Relaxed structures from a DFT study of a C dangling bond (backed by three Si, a C adatom over a second-layer C) near the interface of nitrided SiO2 on the polar faces of 4H-SiC

They can include metastable forms and reference structures, such as a clean host or a free molecule. Learned potentials proposed many of the starting structures, and made any amorphous part.

A reaction's end (C83H4N13O62Si122, charge +1), relaxed in r2SCAN:
284
Lattice="11.0972 0 0 -0.4268 11.089 0 -0.4669 -0.38 26.8402" pbc="T T T"
C 7.985 0.704 0.55
C 2.026 2.062 0.719
C 3.286 7.291 0.698
C 0.209 7.95 0.69
C 10.129 2.942 0.802
C 6.341 6.518 0.759
N 5.005 1.381 0.931
C 1.215 5.06 0.871
N 8.374 8.789 0.894
N 5.405 9.57 0.873
N 2.449 10.253 0.948
N 10.543 10.974 0.905
N 7.095 3.611 0.979
N 4.193 4.287 0.98
N 9.25 5.826 1.014
Si 9.728 1.139 1.31
Si 5.027 7.856 1.28
Si 1.993 8.554 1.333
Si 10.046 9.291 1.297
Si 7.104 10.011 1.255
Si 1.576 0.328 1.363
Si 6.681 1.905 1.353
Si 3.756 2.592 1.364
Si 0.763 3.334 1.428
Si 8.777 4.138 1.433
Si 5.842 4.78 1.439
Si 2.944 5.518 1.429
Si 8.049 7.079 1.406
Si 4.138 10.761 1.363
Si -0.158 6.252 1.468
C 9.683 1.137 3.22
C 6.709 1.861 3.249
C 4.993 7.776 3.202
C 1.992 8.501 3.235
C 10.125 9.242 3.217
C 7.129 10.032 3.19
C 1.577 0.382 3.257
C 3.711 2.595 3.265
C 0.745 3.337 3.3
C 8.832 4.091 3.305
C 5.855 4.831 3.309
C 2.881 5.567 3.301
C -0.119 6.29 3.324
C 7.98 7.06 3.285
C 4.141 10.737 3.254
Si 8.837 10.491 3.846
Si 6.276 0.143 3.877
Si 3.286 0.873 3.892
Si 0.299 1.609 3.887
Si 8.407 2.356 3.891
Si 5.424 3.093 3.9
Si 2.452 3.832 3.916
Si 10.547 4.564 3.925
Si 7.557 5.331 3.923
Si 4.582 6.066 3.906
Si 1.591 6.79 3.909
Si 9.691 7.541 3.907
Si 6.699 8.301 3.858
Si 3.71 9.009 3.861
Si 0.722 9.743 3.874
C 6.275 0.142 5.783
C 3.289 0.878 5.793
C 0.3 1.613 5.787
C 8.412 2.356 5.79
C 5.429 3.097 5.795
C 2.446 3.838 5.806
C 10.549 4.573 5.811
C 7.559 5.327 5.81
C 4.577 6.067 5.8
C 1.587 6.795 5.804
C 9.69 7.54 5.8
C 6.695 8.286 5.772
C 3.711 9.008 5.774
C 0.727 9.744 5.779
C 8.836 10.487 5.761
Si 1.582 0.378 6.4
Si 9.689 1.117 6.396
Si 6.705 1.863 6.41
Si 3.724 2.603 6.413
Si 0.735 3.34 6.411
Si 8.835 4.086 6.409
Si 5.851 4.828 6.417
Si 2.872 5.567 6.417
Si -0.126 6.307 6.413
Si 7.979 7.054 6.413
Si 4.994 7.789 6.411
Si 2.008 8.519 6.415
Si 10.117 9.264 6.406
Si 7.128 10.003 6.4
Si 4.141 10.733 6.405
C 1.585 0.378 8.293
C 9.691 1.117 8.288
C 6.704 1.868 8.306
C 3.726 2.608 8.305
C 0.735 3.343 8.305
C 8.831 4.091 8.294
C 5.847 4.828 8.311
C 2.872 5.567 8.308
C -0.129 6.311 8.302
C 7.98 7.051 8.313
C 4.992 7.784 8.309
C 2.006 8.52 8.32
C 10.119 9.267 8.307
C 7.126 10.001 8.301
C 4.14 10.732 8.31
Si -0.117 -0.1 8.93
Si 7.983 0.635 8.926
Si 4.997 1.37 8.931
Si 2.025 2.094 8.906
Si 10.104 2.848 8.886
Si 7.128 3.598 8.928
Si 4.145 4.334 8.943
Si 1.16 5.091 8.908
Si 9.265 5.814 8.929
Si 6.271 6.554 8.938
Si 3.288 7.289 8.947
Si 0.293 8.031 8.943
Si 8.411 8.779 8.934
Si 5.42 9.501 8.94
Si 2.432 10.242 8.946
C -0.11 -0.09 10.843
C 7.982 0.64 10.829
C 4.994 1.37 10.833
C 2.029 2.09 10.796
C 10.103 2.849 10.762
C 7.133 3.603 10.828
C 1.159 5.096 10.797
C 9.268 5.812 10.838
C 6.273 6.554 10.84
C 8.413 8.789 10.834
C 5.413 9.492 10.847
C 4.147 4.337 10.859
C 3.28 7.284 10.859
C 0.281 8.032 10.857
C 2.427 10.236 10.864
Si 0.73 3.343 11.252
Si 9.697 1.141 11.422
Si 6.699 1.88 11.439
Si 3.719 2.605 11.449
Si 8.85 4.077 11.424
Si 7.984 7.06 11.435
Si 1.593 0.388 11.489
Si 5.865 4.833 11.475
Si 2.855 5.562 11.474
Si -0.126 6.301 11.474
Si 4.987 7.763 11.491
Si 1.986 8.505 11.485
Si 10.114 9.288 11.473
Si 7.116 10.005 11.453
Si 4.142 10.732 11.462
C 0.739 3.337 13.039
C 9.7 1.164 13.326
C 6.689 1.891 13.312
C 8.87 4.062 13.348
C 7.991 7.072 13.304
C 7.103 10.016 13.345
C 3.718 2.606 13.364
C 5.901 4.843 13.396
C 2.842 5.541 13.415
C -0.131 6.297 13.433
C 4.968 7.738 13.42
C 1.969 8.49 13.373
C 10.108 9.325 13.388
C 4.136 10.723 13.356
C 1.605 0.398 13.491
Si 2.368 3.795 13.841
Si 0.312 1.692 13.86
Si 8.397 2.364 13.94
Si 10.604 4.515 13.862
Si 7.641 5.355 13.931
Si 3.683 8.995 13.939
Si 6.254 0.168 13.957
Si 3.343 0.888 14.022
Si 5.448 3.138 14.005
Si 9.657 7.612 13.967
Si 6.693 8.277 13.981
Si 8.787 10.544 13.957
Si 4.569 5.988 14.067
Si 1.573 6.753 14.097
Si 0.716 9.726 14.083
C 0.721 3.337 14.723
O 7.959 5.457 15.538
H 6.706 8.268 15.462
O 3.639 0.987 15.64
O 8.397 2.195 15.575
O 3.484 8.964 15.56
O 8.555 10.747 15.588
N 6.302 0.421 15.697
O 4.548 5.684 15.7
N 9.492 7.79 15.674
N 5.382 3.115 15.758
N 0.732 9.428 15.826
N 1.651 6.804 15.864
Si 7.922 0.758 16.216
Si 5.062 1.476 16.312
Si 2.138 8.45 16.312
Si 9.003 6.319 16.434
O 10.392 5.444 16.624
Si -0.629 8.778 16.715
Si 5.019 4.507 16.75
Si 0.626 6.249 17.179
O 6.14 5.185 17.708
O 0.026 7.671 17.716
O 7.907 0.865 17.788
O 3.924 3.937 17.839
O 8.268 6.737 17.775
O 2.59 8.434 17.834
O 9.75 9.681 17.843
O 4.916 1.529 17.923
H 9.814 3.193 17.864
Si 6.903 6.343 18.541
H 10.019 3.039 18.56
O 1.16 5.649 18.604
O 6.007 7.685 18.69
O 0.326 0.613 18.811
Si 4.006 2.6 18.776
O 2.532 1.986 18.988
Si 10.028 10.466 19.232
Si 7.634 0.394 19.307
Si 2.49 8.847 19.384
O 6.049 10.34 19.353
O 2.12 10.419 19.417
Si 1.746 0.729 19.59
O 9.031 -0.212 19.803
Si 5.566 8.828 19.757
O 7.446 5.787 19.946
Si 0.691 6.365 20.035
O 3.976 8.74 19.993
O 10.15 6.208 20.121
O 1.443 7.824 20.092
O 7.422 1.749 20.155
O 4.646 2.83 20.229
O -0.366 9.794 20.566
Si 8.816 5.521 20.776
O 8.941 3.897 20.916
O 1.406 0.861 21.18
O 6.251 8.428 21.156
Si 7.926 2.712 21.374
O 1.203 5.642 21.395
Si 5.133 2.623 21.757
Si 0.211 10.662 21.84
O 6.554 3.386 21.932
O 5.436 1.075 22.152
O 8.575 6.173 22.223
O 7.593 10.423 22.163
O 8.657 1.827 22.519
Si 6.606 9.202 22.516
O 10.524 0.024 22.783
O 3.981 3.122 22.757
O 1.27 9.898 22.8
Si 8.971 0.315 23.013
Si 1.298 5.778 23.002
O 5.298 9.807 23.239
O 2.35 6.921 23.445
Si 5.276 0.236 23.53
Si 7.73 6.62 23.505
O 7.331 8.173 23.484
O 1.832 4.371 23.561
O 6.401 5.709 23.669
O -0.097 6.126 23.732
O 3.716 0.229 23.87
Si 3.187 3.661 24.047
Si 2.038 10.355 24.162
O 8.621 -0.001 24.58
O 4.591 7.317 24.704
O 6.139 0.861 24.774
O 4.205 4.678 24.788
Si 5.3 5.861 24.832
O 8.638 6.532 24.819
Si 2.994 7.523 24.792
O 2.576 9.058 24.938
O 1.505 0.128 25.128
O 2.652 2.532 25.076
Si 10.13 6.05 25.095
O -0.055 2.155 25.211
O 8.269 2.363 25.352
Si 7.599 0.862 25.512
O 9.985 4.467 25.465
Si 1.424 1.651 25.68
Si 9.734 2.909 25.82
O 2.525 6.7 26.123
O -0.284 7.143 26.122
O 6.136 5.861 26.212
H 0.792 4.686 26.62

A reaction's end (C83H4N13O62Si122, charge +1), relaxed in HSE06:
284
Lattice="11.0972 0 0 -0.4268 11.089 0 -0.4669 -0.38 26.8402" pbc="T T T"
C 7.993 0.699 0.565
C 2.035 2.059 0.737
C 3.293 7.291 0.712
C 0.209 7.944 0.702
C 10.134 2.938 0.824
C 6.342 6.517 0.77
C 1.218 5.058 0.889
N 8.378 8.786 0.915
N 5.41 9.565 0.896
N 10.549 10.969 0.925
N 5.011 1.376 0.953
N 7.1 3.607 0.998
N 4.198 4.283 1.001
N 9.252 5.823 1.035
N 2.455 10.248 0.968
Si 9.735 1.132 1.331
Si 5.031 7.854 1.309
Si 10.05 9.287 1.318
Si 7.108 10.006 1.278
Si 1.582 0.322 1.382
Si 6.686 1.901 1.373
Si 3.765 2.588 1.387
Si 0.77 3.331 1.448
Si 2.95 5.516 1.447
Si 8.051 7.076 1.425
Si 1.996 8.549 1.353
Si 4.144 10.757 1.388
Si 8.78 4.135 1.455
Si 5.847 4.777 1.458
Si -0.157 6.248 1.49
C 9.687 1.132 3.233
C 4.997 7.773 3.22
C 1.996 8.496 3.248
C 10.129 9.237 3.229
C 7.133 10.028 3.205
C 1.582 0.378 3.27
C 6.715 1.855 3.262
C 3.717 2.59 3.28
C 0.75 3.332 3.313
C 8.835 4.087 3.321
C 5.86 4.828 3.322
C 2.886 5.564 3.314
C -0.116 6.287 3.34
C 7.982 7.056 3.299
C 4.146 10.732 3.272
Si 6.28 0.139 3.893
Si 3.291 0.868 3.906
Si 0.304 1.603 3.899
Si 8.411 2.351 3.903
Si 5.431 3.088 3.912
Si 2.458 3.829 3.927
Si 10.551 4.559 3.936
Si 7.56 5.328 3.936
Si 4.587 6.063 3.919
Si 1.595 6.786 3.922
Si 9.692 7.537 3.919
Si 6.702 8.298 3.874
Si 3.713 9.005 3.878
Si 0.725 9.737 3.887
Si 8.841 10.485 3.859
C 6.279 0.136 5.794
C 3.293 0.872 5.8
C 0.303 1.606 5.791
C 8.415 2.349 5.796
C 5.436 3.092 5.801
C 2.451 3.833 5.81
C 10.552 4.567 5.816
C 7.56 5.324 5.816
C 4.583 6.063 5.806
C 1.591 6.79 5.811
C 9.69 7.536 5.805
C 6.697 8.282 5.782
C 3.713 9.003 5.786
C 0.73 9.735 5.785
C 8.839 10.478 5.766
Si 1.585 0.369 6.402
Si 9.692 1.108 6.397
Si 6.71 1.858 6.419
Si 3.731 2.599 6.415
Si 0.74 3.333 6.412
Si 8.836 4.083 6.409
Si 5.855 4.823 6.424
Si 2.879 5.563 6.419
Si -0.125 6.303 6.413
Si 7.981 7.05 6.421
Si 4.997 7.784 6.421
Si 2.011 8.512 6.426
Si 10.12 9.257 6.414
Si 7.131 9.998 6.41
Si 4.144 10.728 6.417
C 1.587 0.364 8.285
C 9.692 1.103 8.279
C 6.708 1.861 8.312
C 3.736 2.603 8.297
C 0.74 3.336 8.298
C 8.829 4.088 8.284
C 5.85 4.822 8.316
C 2.881 5.562 8.301
C -0.13 6.309 8.293
C 7.983 7.045 8.317
C 4.995 7.778 8.316
C 2.009 8.511 8.327
C 10.121 9.26 8.311
C 7.129 9.994 8.307
C 4.142 10.726 8.317
Si -0.114 -0.105 8.931
Si 7.988 0.629 8.931
Si 4.999 1.366 8.937
Si 2.038 2.077 8.884
Si 10.095 2.837 8.861
Si 7.131 3.592 8.93
Si 4.147 4.327 8.945
Si 1.167 5.095 8.886
Si 9.269 5.806 8.925
Si 6.274 6.547 8.941
Si 0.295 8.023 8.947
Si 8.414 8.773 8.937
Si 5.422 9.495 8.945
Si 3.291 7.279 8.954
Si 2.433 10.235 8.953
C 10.088 2.835 10.714
C -0.107 -0.096 10.84
C 7.989 0.634 10.832
C 4.993 1.367 10.837
C 2.048 2.067 10.75
C 7.137 3.597 10.827
C 1.168 5.107 10.752
C 9.273 5.802 10.831
C 6.276 6.545 10.841
C 8.416 8.78 10.835
C 5.415 9.484 10.849
C 4.149 4.329 10.859
C 3.282 7.271 10.866
C 0.283 8.021 10.861
C 2.425 10.23 10.87
Si 0.735 3.332 11.134
Si 9.709 1.143 11.426
Si 6.7 1.873 11.434
Si 8.863 4.062 11.415
Si 7.991 7.049 11.425
Si 7.12 10.001 11.448
Si 1.591 0.395 11.496
Si 3.707 2.601 11.458
Si 5.866 4.822 11.471
Si 2.848 5.541 11.481
Si -0.119 6.28 11.467
Si 4.988 7.752 11.488
Si 1.989 8.497 11.481
Si 10.119 9.283 11.466
Si 4.142 10.727 11.458
C 0.741 3.322 12.866
C 9.727 1.171 13.329
C 6.684 1.887 13.307
C 8.9 4.047 13.339
C 8.001 7.057 13.299
C 7.11 10.01 13.339
C 3.687 2.616 13.374
C 5.908 4.832 13.394
C 2.827 5.502 13.428
C -0.126 6.254 13.436
C 4.97 7.721 13.416
C 1.972 8.486 13.377
C 10.113 9.314 13.384
C 4.138 10.715 13.352
C 1.591 0.42 13.499
Si -0.384 4.388 13.831
Si 6.257 0.164 13.942
Si 0.35 1.833 13.883
Si 8.405 2.353 13.913
Si 2.216 3.741 13.875
Si 7.665 5.327 13.898
Si 9.681 7.584 13.929
Si 3.693 8.988 13.924
Si 8.801 10.556 13.939
Si 3.337 0.891 14.005
Si 5.423 3.128 13.989
Si 6.699 8.267 13.96
Si 4.556 5.962 14.055
Si 1.573 6.734 14.062
Si 0.719 9.745 14.059
C 0.716 3.305 15.184
H 6.724 8.25 15.444
O 8.003 5.427 15.528
O 3.644 0.973 15.628
O 8.405 2.199 15.558
O 3.506 8.95 15.556
O 8.555 10.742 15.576
N 6.306 0.421 15.684
O 4.55 5.674 15.696
N 9.524 7.776 15.659
N 5.378 3.108 15.751
N 0.742 9.416 15.811
N 1.643 6.797 15.857
Si 7.926 0.762 16.186
Si 5.06 1.47 16.291
H 0.763 3.218 16.277
Si 2.148 8.456 16.267
H 10.44 4.522 16.409
Si 8.902 6.404 16.413
Si 5.013 4.493 16.733
Si -0.608 8.786 16.696
O 10.364 5.431 16.761
Si 0.731 6.313 17.224
O 6.137 5.179 17.699
O -0.048 7.63 17.715
O 7.921 0.88 17.763
O 3.929 3.936 17.843
O 8.205 6.791 17.764
O 2.519 8.38 17.814
O 9.819 9.706 17.829
O 4.905 1.523 17.904
Si 6.853 6.346 18.549
O 1.189 5.659 18.632
O 5.939 7.666 18.707
Si 3.994 2.583 18.755
O 0.247 0.695 18.85
O 2.504 1.989 18.931
Si 10.009 10.489 19.231
Si 7.608 0.372 19.257
Si 2.435 8.863 19.346
O 6.005 10.339 19.28
O 2.03 10.422 19.318
Si 1.707 0.754 19.56
Si 5.513 8.851 19.736
O 8.545 10.792 19.755
O 7.449 5.806 19.933
O 3.918 8.789 19.953
O 7.411 1.709 20.13
O 10.147 6.174 20.113
Si 0.679 6.375 20.067
O 1.398 7.845 20.081
O 4.598 2.774 20.227
O -0.377 9.845 20.571
O 8.918 3.862 20.835
Si 8.806 5.488 20.763
O 6.189 8.486 21.141
O 1.445 0.873 21.162
Si 7.903 2.689 21.332
O 1.196 5.67 21.419
Si 5.117 2.607 21.749
Si 0.217 10.706 21.842
O 6.535 3.384 21.867
O 5.447 1.076 22.178
O 8.579 6.088 22.229
O 7.632 10.408 22.158
O 8.623 1.831 22.499
Si 6.619 9.21 22.505
O 10.532 0.096 22.77
O 3.987 3.121 22.76
O 1.262 9.935 22.806
Si 8.97 0.333 23.01
Si 1.298 5.779 23.031
O 5.349 9.823 23.279
O 7.352 8.136 23.409
O 1.843 4.365 23.547
Si 7.739 6.588 23.498
O 2.344 6.92 23.469
Si 5.296 0.243 23.56
O 6.408 5.692 23.691
O -0.092 6.113 23.764
O 3.734 0.216 23.881
Si 3.193 3.66 24.049
Si 2.041 10.367 24.171
O 8.617 0.011 24.57
O 4.592 7.315 24.683
O 6.147 0.876 24.801
O 4.204 4.681 24.785
Si 5.298 5.863 24.843
O 8.647 6.541 24.811
Si 3 7.529 24.806
O 2.568 9.059 24.931
O 1.518 0.142 25.138
O 2.656 2.538 25.081
Si 10.127 6.049 25.123
O -0.04 2.173 25.236
O 8.288 2.358 25.369
Si 7.61 0.864 25.531
O 9.976 4.471 25.493
Si 1.434 1.66 25.701
Si 9.743 2.911 25.849
O 2.554 6.721 26.146
O 6.109 5.878 26.23
O -0.293 7.139 26.15
H 0.79 4.683 26.64

A reaction's end (C83H4N13O62Si122, charge +1), relaxed in HSE06:
284
Lattice="11.0972 0 0 -0.4268 11.089 0 -0.4669 -0.38 26.8402" pbc="T T T"
C 7.991 0.701 0.566
C 2.033 2.062 0.736
C 3.29 7.292 0.709
C 0.207 7.944 0.698
C 10.132 2.939 0.825
C 6.339 6.518 0.769
C 1.217 5.059 0.892
N 8.376 8.787 0.918
N 5.408 9.568 0.899
N 10.546 10.97 0.928
N 5.009 1.379 0.956
N 7.098 3.609 1.002
N 4.196 4.285 1.005
N 9.25 5.824 1.038
N 2.452 10.25 0.971
Si 9.732 1.134 1.33
Si 5.028 7.855 1.305
Si 1.993 8.55 1.35
Si 10.048 9.287 1.316
Si 7.106 10.009 1.277
Si 1.58 0.325 1.38
Si 6.685 1.903 1.372
Si 3.762 2.59 1.387
Si 0.768 3.332 1.447
Si 2.948 5.518 1.447
Si 8.048 7.077 1.425
Si 4.141 10.759 1.387
Si 8.778 4.136 1.455
Si 5.845 4.779 1.459
Si -0.159 6.249 1.488
C 9.685 1.135 3.236
C 4.994 7.774 3.22
C 1.992 8.498 3.249
C 10.127 9.24 3.232
C 7.131 10.031 3.207
C 1.579 0.381 3.272
C 6.712 1.858 3.265
C 3.714 2.593 3.283
C 0.748 3.335 3.316
C 8.834 4.089 3.324
C 5.858 4.83 3.326
C 2.883 5.566 3.317
C -0.119 6.289 3.341
C 7.98 7.058 3.301
C 4.143 10.735 3.273
Si 6.278 0.142 3.891
Si 3.288 0.872 3.906
Si 0.301 1.607 3.9
Si 8.409 2.354 3.905
Si 5.427 3.091 3.913
Si 2.455 3.831 3.929
Si 10.549 4.562 3.938
Si 7.559 5.33 3.937
Si 4.584 6.065 3.92
Si 1.592 6.788 3.922
Si 9.691 7.539 3.919
Si 6.7 8.3 3.872
Si 3.71 9.007 3.875
Si 0.723 9.741 3.886
Si 8.84 10.489 3.859
C 6.277 0.14 5.793
C 3.29 0.876 5.803
C 0.301 1.611 5.796
C 8.413 2.353 5.8
C 5.43 3.095 5.805
C 2.447 3.837 5.816
C 10.55 4.571 5.821
C 7.559 5.325 5.821
C 4.579 6.065 5.81
C 1.588 6.794 5.814
C 9.69 7.539 5.809
C 6.696 8.285 5.782
C 3.711 9.006 5.784
C 0.728 9.742 5.788
C 8.838 10.485 5.769
Si 1.583 0.376 6.406
Si 9.691 1.115 6.402
Si 6.706 1.862 6.417
Si 3.725 2.602 6.419
Si 0.736 3.338 6.418
Si 8.836 4.084 6.415
Si 5.852 4.826 6.423
Si 2.874 5.566 6.423
Si -0.125 6.306 6.418
Si 7.979 7.053 6.42
Si 4.995 7.787 6.418
Si 2.009 8.517 6.422
Si 10.118 9.262 6.412
Si 7.129 10.001 6.406
Si 4.142 10.731 6.412
C 1.586 0.375 8.296
C 9.691 1.114 8.291
C 6.705 1.866 8.309
C 3.727 2.606 8.308
C 0.736 3.341 8.309
C 8.831 4.09 8.297
C 5.847 4.826 8.315
C 2.873 5.566 8.311
C -0.129 6.31 8.304
C 7.981 7.05 8.317
C 4.993 7.782 8.313
C 2.006 8.518 8.323
C 10.119 9.266 8.31
C 7.127 9.999 8.304
C 4.14 10.73 8.313
Si -0.116 -0.102 8.931
Si 7.983 0.633 8.926
Si 4.998 1.368 8.931
Si 2.026 2.091 8.905
Si 10.103 2.846 8.884
Si 7.128 3.596 8.928
Si 4.146 4.332 8.944
Si 1.161 5.09 8.907
Si 9.266 5.812 8.929
Si 6.271 6.552 8.938
Si 3.289 7.287 8.948
Si 0.293 8.03 8.943
Si 8.412 8.778 8.934
Si 5.42 9.499 8.94
Si 2.432 10.24 8.947
C -0.11 -0.092 10.84
C 7.982 0.639 10.825
C 4.994 1.368 10.829
C 2.03 2.087 10.791
C 10.102 2.847 10.756
C 7.132 3.602 10.825
C 1.16 5.096 10.793
C 9.269 5.81 10.834
C 6.273 6.552 10.837
C 8.413 8.788 10.83
C 5.413 9.489 10.844
C 4.147 4.335 10.856
C 3.28 7.282 10.856
C 0.28 8.03 10.854
C 2.427 10.234 10.861
Si 0.73 3.341 11.239
Si 9.697 1.139 11.414
Si 6.699 1.878 11.431
Si 3.719 2.603 11.442
Si 8.85 4.075 11.417
Si 7.985 7.059 11.427
Si 7.115 10.004 11.446
Si 1.593 0.387 11.485
Si 5.865 4.831 11.47
Si 2.855 5.56 11.469
Si -0.126 6.3 11.468
Si 4.986 7.76 11.486
Si 1.985 8.502 11.477
Si 10.114 9.286 11.466
Si 4.142 10.73 11.455
C 0.737 3.336 13.021
C 9.7 1.162 13.315
C 6.687 1.891 13.302
C 8.871 4.059 13.336
C 7.991 7.072 13.292
C 7.1 10.016 13.333
C 4.135 10.719 13.346
C 3.717 2.606 13.353
C 5.902 4.841 13.387
C 2.84 5.538 13.405
C -0.132 6.295 13.423
C 4.967 7.733 13.411
C 1.968 8.486 13.363
C 10.107 9.325 13.378
C 1.604 0.396 13.479
Si 0.312 1.692 13.839
Si 2.365 3.792 13.821
Si 10.604 4.513 13.845
Si 6.253 0.169 13.944
Si 8.395 2.361 13.926
Si 7.644 5.355 13.917
Si 3.682 8.991 13.927
Si 8.783 10.544 13.944
Si 3.344 0.887 14.007
Si 5.446 3.136 13.995
Si 9.657 7.611 13.954
Si 6.693 8.276 13.967
Si 4.568 5.983 14.058
Si 1.571 6.75 14.086
Si 0.715 9.723 14.068
C 0.722 3.334 14.691
H 6.709 8.269 15.446
O 7.97 5.459 15.519
O 3.479 8.954 15.545
O 3.64 0.988 15.622
O 8.393 2.193 15.557
O 8.547 10.749 15.571
N 6.299 0.425 15.68
N 5.377 3.114 15.746
O 4.543 5.671 15.687
N 9.494 7.791 15.661
N 0.731 9.422 15.805
N 1.646 6.799 15.851
Si 7.918 0.76 16.197
Si 5.058 1.477 16.295
Si 2.131 8.444 16.291
Si 9.006 6.321 16.418
O 10.392 5.443 16.612
Si 5.018 4.502 16.741
Si -0.622 8.775 16.698
Si 0.623 6.248 17.168
O 6.138 5.189 17.693
O 0.024 7.667 17.699
O 7.902 0.865 17.769
H 9.991 3.254 17.835
O 3.935 3.932 17.84
O 8.263 6.735 17.754
O 2.575 8.444 17.813
O 9.783 9.688 17.83
O 4.91 1.526 17.903
H 10.337 2.775 18.287
Si 6.906 6.34 18.529
O 1.152 5.65 18.595
O 6.012 7.678 18.688
O 0.32 0.623 18.82
Si 4.006 2.589 18.767
O 2.531 1.976 18.969
Si 10.033 10.465 19.227
Si 7.632 0.38 19.281
O 6.044 10.333 19.321
Si 2.483 8.845 19.363
O 2.109 10.414 19.41
Si 1.746 0.728 19.585
Si 5.561 8.828 19.741
O 9.02 -0.242 19.77
O 7.457 5.785 19.929
Si 0.688 6.363 20.028
O 3.97 8.736 19.962
O 7.425 1.724 20.141
O 10.151 6.196 20.121
O 1.436 7.823 20.07
O 4.633 2.796 20.226
O -0.366 9.814 20.571
Si 8.817 5.5 20.763
O 8.936 3.877 20.879
O 6.232 8.451 21.149
O 1.419 0.869 21.174
Si 7.923 2.697 21.35
O 1.2 5.662 21.398
Si 5.134 2.611 21.752
Si 0.215 10.682 21.841
O 6.553 3.378 21.898
O 5.444 1.074 22.173
O 8.572 6.124 22.221
O 7.624 10.408 22.161
O 8.643 1.824 22.509
Si 6.622 9.201 22.509
O 10.531 0.055 22.78
O 3.995 3.119 22.759
O 1.268 9.923 22.808
Si 8.975 0.321 23.012
Si 1.299 5.775 23.005
O 5.336 9.814 23.258
O 7.347 8.15 23.448
Si 5.293 0.235 23.549
O 1.846 4.365 23.534
Si 7.738 6.6 23.499
O 2.342 6.916 23.464
O 6.408 5.7 23.692
O -0.087 6.106 23.755
O 3.735 0.212 23.887
Si 3.194 3.661 24.041
Si 2.042 10.361 24.17
O 8.622 0.007 24.576
O 4.587 7.314 24.694
O 6.149 0.862 24.795
O 4.203 4.681 24.785
Si 5.297 5.863 24.841
O 8.649 6.532 24.811
Si 2.992 7.523 24.802
O 2.562 9.053 24.938
O 1.521 0.14 25.14
O 2.652 2.543 25.078
Si 10.133 6.045 25.112
O -0.044 2.167 25.238
O 8.283 2.357 25.373
Si 7.609 0.86 25.525
O 9.982 4.47 25.497
Si 1.435 1.659 25.695
Si 9.742 2.91 25.846
O 2.546 6.716 26.147
O -0.293 7.136 26.148
O 6.108 5.874 26.232
H 0.789 4.684 26.643
